Relaxed structures from a DFT study of these cases:
- Sn on Ga's site with added H near the interface of amorphous SiO2 on amorphous InGaZnO4 (model 2)
- Sn on Ga's site near the interface of amorphous SiO2 on amorphous InGaZnO4 (model 2)

They can include metastable forms and reference structures, such as a clean host or a free molecule. Learned potentials proposed many of the starting structures, and made any amorphous part.

A periodic cell (Ga19HIn20O150Si35SnZn20, charge +2), relaxed in HSE06:
246
Lattice="11 0 0 0 11 0 0 0 26.7144" pbc="T T T"
In 0.027 8.966 0.027
O 7.002 1.42 0.118
In 8.417 5.789 0.112
O 3.556 8.994 0.072
Zn 9.016 1.117 0.266
O 7.288 3.896 0.476
Zn 10.685 3.491 0.568
O 6.646 6.857 0.668
Zn 5.888 0.104 0.818
O 6.748 9.41 0.846
Zn 2.66 7.497 1.137
O 9.729 7.678 1.118
Ga 2.637 10.444 1.064
O 9.701 10.506 1.127
Zn 2.347 2.555 1.605
O 3.852 6.149 1.698
O 9.547 2.367 1.849
O 1.527 9.114 1.789
O 4.315 10.951 1.788
O 0.961 4.005 1.998
O 1.781 0.804 2.132
O 8.988 5.301 2.144
In 8.451 9.034 2.111
Zn 10.823 0.608 2.279
Zn 10.603 6.517 2.381
In 7.853 3.416 2.525
In 5.626 6.598 2.507
O 3.391 3.276 2.991
O 1.406 6.792 2.985
In 2.728 5.195 3.189
O 7.309 7.632 3.297
O 6.555 2.039 3.443
O 6.622 4.921 3.445
Ga 4.697 10.186 3.442
Ga 1.838 8.518 3.604
In 10.907 3.398 3.656
O 3.755 8.623 3.656
O 9.541 9.587 3.82
O 6.521 10.242 3.823
Zn 4.709 2.349 3.933
Ga 8.265 5.989 3.937
O 0.107 1.417 4.111
H 9.737 8.72 4.221
Zn 1.984 0.769 4.267
O 9.897 6.808 4.309
O 9.111 3.998 4.435
O 4.422 6.101 4.445
O 3.974 0.509 4.533
O 1.253 9.937 4.636
Ga 7.035 0.798 4.696
O 1.41 4.549 5.044
Zn 6.978 8.605 5.083
Zn 10.114 10.957 5.126
Ga 5.757 4.931 5.162
O 8.626 1.186 5.53
O 1.971 7.616 5.525
Ga 3.858 7.551 5.514
O 4.519 3.529 5.565
O 7.1 6.417 5.555
In 0.211 6.299 5.805
O 5.145 8.871 6.022
Ga 2.71 3.545 6.055
O 2.251 1.745 6.2
O 8.213 9.529 6.316
O 6.154 0.892 6.382
In 9.012 3.116 6.366
O 6.999 4.062 6.393
Ga 1.192 9.34 6.415
In 4.302 10.933 6.556
O 10.847 8.116 6.894
O 0.014 10.823 6.918
O 9.592 5.288 7.061
Ga 7.725 5.666 7.166
O 4.136 6.638 7.181
O 2.718 9.795 7.34
Zn 7.926 0.254 7.367
Ga 0.844 1.387 7.404
Zn 6.128 2.625 7.367
O 10.812 2.912 7.421
Zn 5.622 7.839 7.697
O 2.76 4.065 7.815
Sn 9.123 8.541 7.776
O 8.061 2.145 8.135
O 7.544 7.351 8.05
Ga 3.017 5.833 8.399
Zn 10.964 4.54 8.484
O 4.358 0.674 8.599
O 1.19 6.011 8.773
Zn 3.268 2.482 8.86
O 5.373 3.101 9.039
O 7.238 5.092 9.003
O 8.404 9.986 8.981
O 1.61 1.352 9.092
O 5.324 8.894 9.226
O 9.875 7.306 9.295
In 3.453 9.809 9.294
Ga 8.599 2.671 9.819
Ga 8.579 6.061 9.834
Ga 5.653 4.688 9.918
O 4.191 5.828 9.861
O 2.504 7.951 9.928
Ga 0.664 7.405 9.994
O 9.96 1.492 10.206
O 9.497 4.391 10.162
Zn 9.697 10.597 10.318
In 5.248 1.424 10.437
In 6.876 9.005 10.538
Ga 0.705 1.956 10.559
O 0.091 9.223 10.749
O 3.657 2.695 10.83
O 1.068 3.729 10.949
O 7.339 2.185 11.12
Ga 3.755 7.175 11.227
O 8.019 7.156 11.209
O 3.389 10.682 11.165
O 5.97 10.764 11.433
Ga 2.759 3.967 11.698
O 6.007 4.851 11.713
O 0.117 6.646 11.805
O 8.486 9.835 11.756
Zn 10.621 4.686 11.856
O 5.427 7.945 11.935
In 1.576 10.094 11.936
O 0.85 1.077 12.163
O 2.997 5.747 12.28
In 9.684 8.211 12.319
O 2.891 8.352 12.515
Zn 6.962 3.472 12.642
In 7.47 0.504 12.654
In 6.783 6.457 12.824
In 4.418 9.785 12.857
Zn 1.519 7.144 13.211
O 2.666 3.461 13.463
O 8.136 4.787 13.521
O 6.147 2.032 13.58
O 10.462 3.707 13.612
O 0.363 8.886 13.594
O 9.024 0.858 13.865
In 0.994 2.181 13.873
O 8.377 7.511 13.878
O 2.386 10.551 13.919
O 5.69 10.654 14.225
In 3.474 5.129 14.32
O 5.312 6.206 14.406
Si 9.229 4.203 14.593
Si 1.148 9.87 14.681
Si 5.607 1.162 14.847
O 0.13 0.068 15.075
O 2.146 6.577 15.082
Si 9.497 0.073 15.166
O 8.862 9.607 15.232
O 4.117 1.588 15.286
O 8.445 3.083 15.44
Si 8.238 8.15 15.373
O 4.077 8.215 15.64
O 1.609 2.544 15.727
O 9.84 5.2 15.725
Si 5.343 7.211 15.713
O 6.655 8.108 15.709
O 1.545 9.005 15.967
O 6.595 1.361 16.116
Si 2.575 7.782 16.125
Si 3.122 2.48 16.179
O 3.859 4.037 16.201
O 9.141 0.813 16.541
Si 8.033 1.975 16.542
O 8.969 7.414 16.586
O 5.154 6.214 16.963
Si 9.401 5.949 17.107
Si 4.662 4.766 17.481
O 3.122 2.002 17.695
O 2.641 7.431 17.677
O 8.167 5.21 17.838
O 5.925 3.902 17.903
O 8.075 2.578 18.026
O 10.565 6.14 18.195
O 0.732 0.801 18.407
Si 7.42 3.955 18.532
O 3.649 4.875 18.697
Si 1.989 1.785 18.818
Si 2.595 7.904 19.231
O 9.856 9.777 19.229
O 1.377 3.192 19.309
O 3.004 9.447 19.436
Si 10.846 0.046 19.551
Si 10.867 6.551 19.744
O 1.125 7.549 19.759
O 2.88 1.073 19.965
O 7.429 4.014 20.132
O 3.623 7.048 20.111
Si 3.795 5.459 20.213
O 9.924 1.13 20.343
O 9.688 7.429 20.43
Si 2.552 10.59 20.503
O 0.147 5.17 20.552
Si 9.283 8.989 20.571
O 0.957 10.484 20.597
Si 1.257 3.995 20.707
O 5.259 5.256 20.77
O 7.691 9.038 20.916
O 2.666 4.712 21.077
Si 6.519 4.497 21.388
O 7.754 0.524 21.849
Si 9.373 0.576 21.769
O 0.967 2.879 21.837
O 9.808 9.971 21.805
O 3.181 10.467 21.955
O 5.935 3.237 22.21
Si 7.23 9.997 22.168
O 7.319 5.527 22.301
O 5.642 9.849 22.263
O 10.01 1.483 22.937
Si 4.408 10.598 22.965
Si 0.421 2.231 23.196
O 4.901 1.088 23.322
O 9.592 4.955 23.407
O 8.884 7.401 23.395
Si 8.271 5.899 23.544
Si 5.346 2.608 23.552
O 7.829 9.718 23.657
O 1.349 1.179 24.034
O 3.991 3.339 24.128
O 0.933 5.932 24.227
O 0.392 3.405 24.291
O 3.901 9.923 24.336
Si 8.863 8.692 24.366
Si 10.749 4.855 24.495
O 6.488 2.783 24.703
O 3.192 7.339 24.695
O 10.267 9.257 24.871
O 7.58 5.67 24.953
Si 2.064 6.341 25.299
O 5.565 8.261 25.346
Si 3.993 8.628 25.276
Si 3.498 3.509 25.649
Si 1.223 1.232 25.654
O 2.793 4.948 25.84
O 8.13 8.218 25.759
O 10.23 4.906 26.051
O 2.404 2.353 26.21
O 10.82 1.75 26.287
Si 6.396 2.884 26.313
O 1.559 10.778 26.277
O 1.32 7.131 26.501
Si 6.691 8.187 26.462
O 4.788 3.157 26.616
